Relaxed structures: I4/mmm In(101) on P-3m1 TiSe2(0001)

13 cells of In(101) on 12 of TiSe2(0001), with [35-3] along [1-100]; the film is strained by +3.0% and +2.4% in the plane and −4.6% along its normal. The learned potential PET-MAD placed the film on the substrate, for up to three pairs of terminations. DFT then relaxed up to 6 Å on each side of the interface, with the rest of the substrate held and the rest of the film rigid, and the same atoms of each slab alone.

The interface (In65Se48Ti24), relaxed in r2SCAN+rVV10:
137
Lattice="0 12.2842 0 -10.6385 -6.1421 0 0 0 35.84" pbc="T T F"
Se -8.868 -5.119 6.763
Se -7.095 -2.048 6.763
Se -3.548 -2.048 6.763
Se -8.868 1.023 6.763
Se -5.322 1.023 6.763
Se -1.775 1.023 6.763
Se -7.095 4.095 6.763
Se -3.548 4.095 6.763
Se -0.002 4.095 6.763
Se -5.322 7.166 6.763
Se -1.775 7.166 6.763
Se -0.002 10.237 6.763
Ti -8.874 -3.082 8.281
Ti -7.101 -0.011 8.281
Ti -3.554 -0.011 8.281
Ti -8.874 3.06 8.281
Ti -5.327 3.06 8.281
Ti -1.781 3.06 8.281
Ti -7.101 6.131 8.281
Ti -3.554 6.131 8.281
Ti -0.008 6.131 8.281
Ti -5.327 9.202 8.281
Ti -1.781 9.202 8.281
Ti -0.008 12.273 8.281
Se -7.095 -4.092 9.802
Se -8.868 -1.021 9.802
Se -5.322 -1.021 9.802
Se -1.776 -1.021 9.802
Se -7.095 2.05 9.802
Se -3.549 2.05 9.802
Se -0.003 2.05 9.802
Se -8.868 5.121 9.802
Se -5.322 5.121 9.802
Se -1.776 5.121 9.802
Se -3.549 8.192 9.802
Se -0.003 8.192 9.802
Se -7.106 -2.033 12.749
Se -0.017 10.244 12.744
Se -8.868 -5.11 12.756
Se -3.565 -2.029 12.757
Se -8.885 1.031 12.753
Se -1.797 1.049 12.761
Se -5.336 1.054 12.772
Se -7.093 4.109 12.77
Se -3.564 4.11 12.789
Se -0.025 4.1 12.771
Se -5.324 7.17 12.775
Se -1.8 7.164 12.768
Ti -8.87 -3.066 14.236
Ti -5.331 -3.052 14.243
Ti -7.115 0.012 14.242
Ti -3.565 0.028 14.248
Ti -0.02 0.012 14.223
Ti -8.878 3.083 14.232
Ti -0.025 6.148 14.248
Ti -1.79 9.219 14.234
Ti -5.327 3.091 14.289
Ti -1.802 3.092 14.279
Ti -7.09 6.148 14.262
Ti -3.569 6.147 14.292
Se -7.105 -4.07 15.804
Se -8.875 -1.012 15.794
Se -5.338 -1.013 15.793
Se -1.786 -1.014 15.78
Se -3.565 2.047 15.841
Se -0.006 2.044 15.782
Se -7.122 2.06 15.797
Se -8.89 5.13 15.779
Se -1.769 5.13 15.838
Se -3.557 8.215 15.8
Se -0.014 8.204 15.787
Se -5.34 5.14 15.856
In -7.851 -3.515 18.613
In -5.284 -1.635 18.649
In -8.425 -0.362 18.631
In -0.206 1.727 18.62
In -7.282 2.551 18.648
In -1.865 -0.988 18.673
In -4.308 1.296 18.707
In -0.75 4.938 18.674
In -9.039 5.188 18.651
In -5.947 6.328 18.707
In -3.255 8.156 18.687
In -0.055 8.425 18.679
In -3.704 4.264 19.001
In -2.515 0.662 21.412
In -1.032 7.142 21.437
In -9.885 -4.702 21.543
In -6.619 -3.722 21.501
In -9.141 -1.392 21.506
In -5.901 -0.368 21.47
In -8.415 1.924 21.504
In -5.125 2.857 21.507
In -1.716 3.809 21.526
In -7.449 5.22 21.475
In -4.183 6.282 21.488
In -3.38 9.697 21.474
In -0.132 10.463 21.456
In -10.569 -2.873 24.052
In -7.295 -1.928 24.052
In -4.022 -0.983 24.052
In -0.749 -0.038 24.052
In -9.751 0.434 24.052
In -6.477 1.379 24.052
In -3.204 2.324 24.052
In -8.932 3.741 24.052
In -5.659 4.686 24.052
In -2.385 5.631 24.052
In -8.114 7.049 24.052
In -4.84 7.994 24.052
In -1.567 8.939 24.052
In -8.643 -3.338 26.572
In -5.37 -2.393 26.572
In -7.825 -0.031 26.572
In -4.551 0.914 26.572
In -1.278 1.859 26.572
In -10.28 2.332 26.572
In -7.006 3.277 26.572
In -3.733 4.222 26.572
In -0.46 5.167 26.572
In -9.461 5.639 26.572
In -6.188 6.584 26.572
In -2.915 7.529 26.572
In -2.096 10.836 26.572
In -9.991 -4.736 29.206
In -6.717 -3.791 29.206
In -9.172 -1.429 29.206
In -5.899 -0.484 29.206
In -2.626 0.461 29.206
In -8.354 1.879 29.206
In -5.081 2.824 29.206
In -1.807 3.769 29.206
In -7.536 5.186 29.206
In -4.262 6.131 29.206
In -0.989 7.076 29.206
In -3.444 9.438 29.206
In -0.171 10.383 29.206

The strained slab of I4/mmm In(101) alone (In65), relaxed in r2SCAN+rVV10:
65
Lattice="0 12.2842 0 -10.6385 -6.1421 0 0 0 24" pbc="T T F"
In -8.612 -3.229 6.851
In -5.338 -2.284 6.851
In -7.793 0.078 6.851
In -4.52 1.023 6.851
In -1.246 1.968 6.851
In -10.248 2.44 6.851
In -6.975 3.385 6.851
In -3.702 4.33 6.851
In -0.428 5.275 6.851
In -9.43 5.748 6.851
In -6.157 6.693 6.851
In -2.883 7.638 6.851
In -2.065 10.945 6.851
In -9.965 -4.635 9.482
In -6.692 -3.69 9.482
In -9.146 -1.328 9.482
In -5.873 -0.383 9.482
In -2.6 0.562 9.482
In -8.328 1.98 9.482
In -5.055 2.924 9.482
In -1.781 3.869 9.482
In -7.51 5.287 9.482
In -4.237 6.232 9.482
In -0.963 7.177 9.482
In -3.418 9.539 9.482
In -0.145 10.484 9.482
In -10.498 -2.725 11.995
In -7.225 -1.78 11.995
In -3.951 -0.835 11.995
In -0.678 0.11 11.995
In -9.68 0.582 11.995
In -6.407 1.527 11.995
In -3.133 2.472 11.995
In -8.861 3.889 11.995
In -5.588 4.834 11.995
In -2.315 5.779 11.995
In -8.043 7.197 11.995
In -4.77 8.142 11.995
In -1.496 9.087 11.995
In -8.572 -3.19 14.515
In -5.299 -2.245 14.515
In -7.754 0.117 14.515
In -4.481 1.062 14.515
In -1.207 2.007 14.515
In -10.209 2.48 14.515
In -6.936 3.425 14.515
In -3.662 4.37 14.515
In -0.389 5.315 14.515
In -9.391 5.787 14.515
In -6.117 6.732 14.515
In -2.844 7.677 14.515
In -2.026 10.984 14.515
In -9.92 -4.588 17.149
In -6.647 -3.643 17.149
In -9.102 -1.28 17.149
In -5.829 -0.335 17.149
In -2.555 0.609 17.149
In -8.284 2.027 17.149
In -5.01 2.972 17.149
In -1.737 3.917 17.149
In -7.465 5.334 17.149
In -4.192 6.279 17.149
In -0.918 7.224 17.149
In -3.374 9.586 17.149
In -0.1 10.531 17.149
